Relaxed surfaces of Mg2Ca2Zn15 (R-3m)

Miller indices refer to the conventional cell with roughly a = 9.1 Å, c = 13.3 Å. A slab's termination, or an adsorbate's site, needn't be the most stable one. Unless it was free, the lattice is the bulk crystal's, which may come from another functional.

A (0001) slab (4 Ca, 4 Mg and 30 Zn atoms), relaxed in RPBE with the first 19 atoms held:
38
Lattice="9.3199 0 0 -4.6599 8.0713 0 0 0 22.8177" pbc="T T F"
Ca 0 0 6.267
Zn 3.307 0.293 6.37
Zn 6.013 0.293 6.37
Zn 1.907 2.717 6.37
Zn 7.413 2.717 6.37
Zn 3.261 5.061 6.37
Zn 6.059 5.061 6.37
Ca 0 5.381 6.585
Mg 4.66 2.69 7.443
Zn 0 2.766 8.476
Zn -2.265 6.688 8.476
Zn 2.265 6.688 8.476
Zn 2.33 1.345 8.691
Zn 6.99 1.345 8.691
Zn 4.66 5.381 8.691
Zn -2.265 4.073 8.906
Zn 2.265 4.073 8.906
Zn 0 7.996 8.906
Mg 0 0 9.523
Ca 0 5.381 10.769
Zn -1.348 2.382 10.94
Zn 1.348 2.382 10.94
Zn -3.271 5.712 10.94
Zn 3.271 5.712 10.94
Zn -1.923 8.048 10.94
Zn 1.923 8.048 10.94
Ca 4.66 2.69 11.088
Mg 0 0 12.78
Zn -2.299 4.054 13.053
Zn 2.299 4.054 13.053
Zn 0 8.035 13.053
Zn 2.453 1.416 13.295
Zn 6.866 1.416 13.295
Zn 0 2.749 13.335
Zn 4.66 5.238 13.295
Zn -2.279 6.697 13.335
Zn 2.279 6.697 13.335
Mg 0 5.381 14.216

A (0001) slab (4 Ca, 4 Mg and 30 Zn atoms), relaxed in RPBE with the first 19 atoms held:
38
Lattice="9.3199 0 0 -4.6599 8.0713 0 0 0 22.8177" pbc="T T F"
Mg 0 5.381 6.087
Zn 2.449 1.414 6.99
Zn 6.871 1.414 6.99
Zn 0 2.747 6.975
Zn 4.66 5.244 6.99
Zn -2.281 6.698 6.975
Zn 2.281 6.698 6.975
Zn -2.301 4.053 7.233
Zn 2.301 4.053 7.233
Zn 0 8.037 7.233
Mg 0 0 7.531
Ca 4.66 2.69 9.197
Zn 2.764 0 9.36
Zn 6.556 0 9.36
Zn -1.382 2.394 9.36
Zn 1.382 2.394 9.36
Zn -3.278 5.678 9.36
Zn 3.278 5.678 9.36
Ca 0 5.381 9.523
Mg 0 0 10.611
Zn -2.28 4.065 11.391
Zn 2.28 4.065 11.391
Zn 0 8.013 11.391
Zn 2.364 1.365 11.614
Zn 6.956 1.365 11.614
Zn 4.66 5.342 11.614
Zn 0 2.729 11.912
Zn -2.296 6.707 11.912
Zn 2.296 6.707 11.912
Mg 4.66 2.69 12.894
Ca 0 5.381 13.74
Ca 0 0 13.953
Zn 3.314 0.305 13.955
Zn 6.006 0.305 13.955
Zn 1.921 2.717 13.955
Zn 7.399 2.717 13.955
Zn 3.267 5.049 13.955
Zn 6.053 5.049 13.955

A (0001) slab with H added as an adsorbate (4 Ca, 1 H, 4 Mg and 30 Zn atoms), relaxed in RPBE with the first 19 atoms held:
39
Lattice="9.3199 0 0 -4.6599 8.0713 0 0 0 22.8177" pbc="T T F"
Mg 0 5.381 6.087
Zn 2.449 1.414 6.99
Zn 6.871 1.414 6.99
Zn 0 2.747 6.975
Zn 4.66 5.244 6.99
Zn -2.281 6.698 6.975
Zn 2.281 6.698 6.975
Zn -2.301 4.053 7.233
Zn 2.301 4.053 7.233
Zn 0 8.037 7.233
Mg 0 0 7.531
Ca 4.66 2.69 9.197
Zn 2.764 0 9.36
Zn 6.556 0 9.36
Zn -1.382 2.394 9.36
Zn 1.382 2.394 9.36
Zn -3.278 5.678 9.36
Zn 3.278 5.678 9.36
Ca 0 5.381 9.523
Mg 4.654 8.068 10.602
Zn -2.277 4.066 11.407
Zn 2.273 4.057 11.384
Zn -0.01 8.011 11.384
Zn 2.361 1.363 11.603
Zn 6.951 1.351 11.627
Zn 4.646 5.344 11.627
Zn -0.005 2.705 11.936
Zn -2.32 6.714 11.936
Zn 2.294 6.706 11.969
Mg 4.648 2.683 12.837
Ca -0.017 5.371 13.714
Ca 0.003 0.001 13.955
Zn 3.336 0.183 13.965
Zn 5.977 0.318 13.983
Zn 7.373 2.708 13.967
Zn 1.826 2.798 13.965
Zn 3.264 5.017 13.983
Zn 6.032 5.031 13.967
H 1.989 1.148 14.741

A (0001) slab with H added as an adsorbate (4 Ca, 1 H, 4 Mg and 30 Zn atoms), relaxed in RPBE with the first 19 atoms held:
39
Lattice="9.3199 0 0 -4.6599 8.0713 0 0 0 22.8177" pbc="T T F"
Ca 0 0 6.267
Zn 3.307 0.293 6.37
Zn 6.013 0.293 6.37
Zn 1.907 2.717 6.37
Zn 7.413 2.717 6.37
Zn 3.261 5.061 6.37
Zn 6.059 5.061 6.37
Ca 0 5.381 6.585
Mg 4.66 2.69 7.443
Zn 0 2.766 8.476
Zn -2.265 6.688 8.476
Zn 2.265 6.688 8.476
Zn 2.33 1.345 8.691
Zn 6.99 1.345 8.691
Zn 4.66 5.381 8.691
Zn -2.265 4.073 8.906
Zn 2.265 4.073 8.906
Zn 0 7.996 8.906
Mg 0 0 9.523
Ca -0.008 5.376 10.775
Zn -1.309 2.357 10.932
Zn 1.372 2.389 10.933
Zn -3.273 5.759 10.932
Zn -1.905 8.065 10.933
Zn 3.267 5.707 10.961
Zn 1.916 8.047 10.961
Ca 4.694 2.71 11.11
Mg 4.652 8.066 12.792
Zn -2.199 4.111 12.91
Zn 2.28 4.044 13.024
Zn -0.017 8.024 13.024
Zn 2.43 1.403 13.305
Zn 6.879 1.404 13.293
Zn 0.008 2.74 13.331
Zn 4.655 5.255 13.293
Zn -2.283 6.709 13.331
H 5.676 3.277 13.364
Zn 2.256 6.683 13.379
Mg -0.028 5.365 14.238
